Relaxed structures from a DFT study of an interstitial N2 molecule in amorphous In-Ga-Zn oxide (In:Ga:Zn = 3:1:1)

They can include metastable forms and reference structures, such as a clean host or a free molecule. Learned potentials proposed many of the starting structures, and made any amorphous part.

A periodic cell (Ga14In42N2O98Zn14), relaxed in r2SCAN:
170
Lattice="13.0672 0 0 0 13.0672 0 0 0 13.0672" pbc="T T T"
O 3.532 5.368 0.037
O 4.218 11.169 0.016
Ga 5.449 1.998 0.21
Ga 13.03 8.673 0.35
Ga 12.519 3.784 0.453
O 6.514 9.388 0.526
O 0.206 10.436 0.45
O 6.864 6.416 0.625
O 6.96 2.867 0.802
O 1.177 3.019 0.773
O 11.883 1.982 0.975
In 2.402 7.138 0.993
O 9.301 1.047 1.209
In 8.018 8.112 1.274
In 4.56 9.533 1.289
O 2.472 0.209 1.422
Zn 4.238 12.426 1.432
O 5.562 0.698 1.483
O 9.287 4.147 1.501
In 9.729 11.263 1.494
In 2.823 3.967 1.584
In 7.344 4.743 1.632
In 0.37 12.226 1.667
O 11.915 4.908 1.828
O 0.464 7.903 1.894
O 9.641 9.278 2.124
In 7.48 0.865 2.161
Ga 10.884 1.111 2.242
O 11.326 12.372 2.17
O 2.001 5.67 2.397
N 4.921 6.668 2.356
O 7.932 11.808 2.446
N 4.598 5.628 2.489
O 3.082 8.565 2.542
Ga 10.173 5.185 2.732
O 8.757 6.653 2.756
O 4.947 11.031 2.796
O 3.626 2.828 3.095
In 0.092 6.166 3.091
O 6.963 8.739 3.144
Zn 1.175 9.254 3.139
Ga 6.765 10.555 3.138
O 0.421 0.702 3.29
O 0.978 11.078 3.299
In 2.467 1.129 3.355
O 6.642 4.791 3.531
O 10.913 1.906 3.872
O 11.189 6.499 3.882
In 9.835 8.175 3.934
O 7.666 1.493 4.083
In 6.961 6.806 4.291
O 9.549 4.414 4.376
In 12.875 2.407 4.498
O 0.176 4.526 4.53
O 0.96 7.752 4.479
In 3.086 7.857 4.694
Zn 0.293 12.185 4.668
O 3.707 0.248 4.75
Zn 4.252 2.977 4.879
In 7.62 3.551 4.905
O 6.557 11.117 4.946
In 4.387 11.394 4.926
O 4.978 7.109 4.966
O 11.225 9.268 5.043
Zn 7.324 12.978 5.115
O 1.698 2.036 5.284
O 3.204 9.791 5.379
In 11.172 5.058 5.533
O 8.237 7.976 5.578
O 11.777 12.764 5.591
In 10.248 1.329 5.832
O 9.128 12.606 5.825
O 5.846 2.783 5.891
Zn 12.701 8.204 5.912
In 10.539 11.018 5.882
O 3.386 4.22 6.095
O 6.954 5.46 6.085
O 11.636 3.069 6.213
In 1.393 5.078 6.173
Zn 7.237 9.603 6.193
O 1.134 11.996 6.483
In 4.805 5.839 6.605
O 12.629 6.251 6.59
O 2.667 6.741 6.585
In 2.481 0.632 6.65
O 8.44 2.488 6.666
O 6.688 0.081 7.017
O 8.829 10.29 7.147
O 3.731 11.949 7.107
In 2.351 10.365 7.196
Ga 6.623 1.921 7.292
O 9.933 5.546 7.287
O 0.726 9.044 7.394
In 7.96 6.595 7.469
O 5.923 10.048 7.544
Zn 8.396 12.169 7.632
Zn 9.366 3.789 7.696
In 12.507 12.729 7.688
O 11.316 11.051 7.803
O 10.97 1.146 7.917
O 3.665 1.848 7.946
Zn 5.469 11.894 7.917
Zn 12.381 2.639 7.98
Ga 3.28 3.657 7.991
O 0.783 1.266 8.089
O 1.494 4.143 8.108
O 5.677 7.238 8.116
Zn 1.799 7.464 8.177
O 11.159 8.311 8.155
O 4.69 4.748 8.404
In 11.657 6.275 8.473
Ga 9.592 9.251 8.477
O 3.18 8.88 8.635
Ga 5.068 8.9 8.659
In 12.511 9.779 8.884
O 8.492 7.879 8.979
O 6.365 2.101 9.109
O 7.38 5.337 9.218
O 11.991 4.103 9.269
O 8.593 12.793 9.386
Zn 9.84 1.265 9.511
O 9.436 3.179 9.462
O 0.511 6.692 9.453
O 0.332 11.831 9.548
Ga 5.525 5.978 9.595
O 5.195 12.547 9.712
Zn 1.201 0.56 9.846
In 4.287 1.493 9.893
O 9.824 10.153 10.069
In 0.862 3.946 10.186
O 2.982 3.359 10.326
In 7.381 3.518 10.368
O 10.715 6.169 10.436
O 5.088 9.646 10.424
Ga 10.503 4.26 10.607
O 3.915 6.54 10.566
In 6.988 0.238 10.674
In 8.478 6.607 10.772
O 10.68 0.142 10.882
O 6.49 7.344 10.89
O 12.481 9.356 10.895
Ga 9.455 11.774 10.938
O 2.8 0.321 10.978
In 3.031 8.393 10.967
O 2.317 10.312 10.973
O 0.527 1.994 11.051
In 3.997 11.503 11.088
O 5.617 4.582 11.241
O 8.188 1.818 11.412
In 12.723 6.751 11.368
In 6.9 9.482 11.55
In 0.502 11.111 11.548
O 7.647 11.472 11.511
O 5.453 1.298 11.616
O 8.77 4.653 11.608
Ga 3.852 4.202 11.681
In 10.518 9.166 11.804
O 0.191 4.847 12.008
In 11.892 1.195 12.092
O 11.048 3.23 12.061
O 8.674 8.271 12.178
O 1.31 7.776 12.327
In 5.282 6.564 12.399
O 10.223 11.063 12.586
In 1.981 1.388 12.714
O 0.374 12.929 12.691
O 11.569 7.722 12.858
O 3.952 8.11 12.944
O 3.775 2.766 13.043
In 9.111 2.801 12.994

A periodic cell (Ga14In42N2O98Zn14), relaxed in HSE06:
170
Lattice="13.0672 0 0 0 13.0672 0 0 0 13.0672" pbc="T T T"
O 3.541 5.358 0.036
O 4.228 11.166 0.016
Ga 5.47 2.007 0.195
Ga 13.047 8.669 0.323
Ga 12.518 3.78 0.446
O 0.209 10.432 0.438
O 6.515 9.387 0.537
O 6.834 6.421 0.649
O 1.182 3.017 0.739
O 6.95 2.9 0.805
O 11.892 1.982 0.972
In 2.403 7.132 0.987
O 9.293 1.11 1.229
In 8.002 8.104 1.289
In 4.561 9.535 1.285
O 2.481 0.213 1.427
O 5.602 0.683 1.434
Zn 4.251 12.43 1.426
O 9.28 4.203 1.462
In 9.737 11.23 1.522
In 2.811 3.955 1.57
In 7.339 4.757 1.643
In 0.36 12.22 1.665
O 11.921 4.9 1.827
O 0.465 7.89 1.87
O 11.314 12.383 2.138
In 7.489 0.848 2.16
Ga 10.884 1.122 2.236
O 9.619 9.268 2.157
O 1.979 5.654 2.355
N 4.898 6.643 2.377
O 7.942 11.797 2.449
N 4.572 5.614 2.529
O 3.086 8.562 2.534
Ga 10.171 5.194 2.723
O 8.761 6.665 2.77
O 4.952 11.026 2.791
O 3.592 2.836 3.1
In 0.094 6.159 3.08
O 6.938 8.731 3.145
Zn 1.184 9.246 3.107
Ga 6.765 10.548 3.138
O 0.427 0.703 3.287
O 0.934 11.064 3.284
In 2.462 1.128 3.355
O 6.67 4.804 3.543
O 10.939 1.873 3.887
O 11.196 6.495 3.876
In 9.833 8.162 3.95
O 7.647 1.484 4.07
In 6.952 6.813 4.31
O 9.566 4.403 4.36
In 12.881 2.411 4.503
O 0.184 4.526 4.544
O 0.973 7.745 4.459
O 3.683 0.222 4.733
In 3.086 7.87 4.695
Zn 0.299 12.189 4.666
Zn 4.258 3.013 4.874
In 7.634 3.543 4.893
O 6.548 11.115 4.941
In 4.393 11.393 4.913
O 4.961 7.103 4.969
O 11.205 9.262 5.059
Zn 7.343 12.971 5.124
O 1.685 2.013 5.285
O 3.215 9.797 5.372
In 11.178 5.055 5.52
O 8.235 7.976 5.571
O 11.777 12.729 5.607
In 10.271 1.294 5.834
O 9.143 12.589 5.835
O 5.862 2.782 5.876
Zn 12.715 8.202 5.893
In 10.544 10.998 5.921
O 3.378 4.237 6.096
O 6.939 5.473 6.091
O 11.623 3.068 6.214
In 1.386 5.094 6.189
Zn 7.24 9.606 6.212
O 1.147 12.003 6.481
In 2.486 0.63 6.644
O 8.46 2.479 6.638
In 4.794 5.865 6.619
O 12.618 6.25 6.585
O 2.651 6.752 6.579
O 6.701 0.085 7.022
O 3.734 11.954 7.089
O 8.837 10.285 7.168
In 2.358 10.375 7.177
Ga 6.646 1.926 7.277
O 9.945 5.521 7.278
O 0.725 9.073 7.379
In 7.975 6.55 7.474
O 5.934 10.06 7.569
Zn 8.399 12.168 7.645
Zn 9.458 3.728 7.675
In 12.525 12.718 7.69
O 11.329 11.056 7.829
O 10.985 1.134 7.915
Zn 5.46 11.909 7.919
O 3.642 1.855 7.954
Zn 12.401 2.63 7.969
Ga 3.273 3.665 7.98
O 0.79 1.252 8.088
O 1.491 4.15 8.116
O 5.657 7.252 8.128
Zn 1.802 7.5 8.175
O 11.153 8.318 8.178
O 4.658 4.775 8.403
In 11.652 6.285 8.467
Ga 9.582 9.238 8.499
O 3.177 8.923 8.626
Ga 5.064 8.915 8.671
In 12.518 9.767 8.883
O 8.506 7.839 8.964
O 6.366 2.119 9.085
O 7.356 5.345 9.225
O 12.004 4.091 9.267
O 0.477 6.758 9.435
O 8.588 12.797 9.403
Zn 9.858 1.245 9.518
O 9.447 3.166 9.458
Ga 5.513 5.992 9.597
O 0.35 11.831 9.55
O 5.19 12.559 9.723
Zn 1.208 0.549 9.851
In 4.286 1.497 9.884
O 9.771 10.141 10.091
In 0.858 3.903 10.193
O 2.972 3.358 10.345
In 7.383 3.525 10.345
O 10.723 6.153 10.421
O 5.094 9.654 10.438
Ga 10.507 4.253 10.6
O 3.926 6.587 10.566
In 6.986 0.256 10.674
In 8.473 6.609 10.773
O 10.653 0.139 10.931
O 6.5 7.356 10.909
O 12.461 9.411 10.893
O 2.813 0.33 10.989
In 3.052 8.416 10.991
O 2.333 10.322 10.997
Ga 9.43 11.767 10.962
O 0.517 1.971 11.055
In 4.007 11.511 11.097
O 5.606 4.594 11.23
O 8.162 1.845 11.418
In 12.733 6.731 11.353
In 0.514 11.115 11.545
O 7.616 11.484 11.506
O 5.461 1.341 11.588
O 8.77 4.659 11.578
In 6.902 9.484 11.572
Ga 3.863 4.177 11.697
In 10.511 9.166 11.805
O 0.183 4.833 11.984
In 11.891 1.191 12.103
O 11.039 3.224 12.062
O 8.677 8.26 12.191
O 1.319 7.766 12.313
In 5.28 6.56 12.394
O 10.169 11.035 12.61
In 1.982 1.372 12.719
O 0.375 12.923 12.698
O 11.592 7.728 12.815
In 9.093 2.829 12.987
O 3.955 8.1 12.962
O 3.784 2.755 13.055
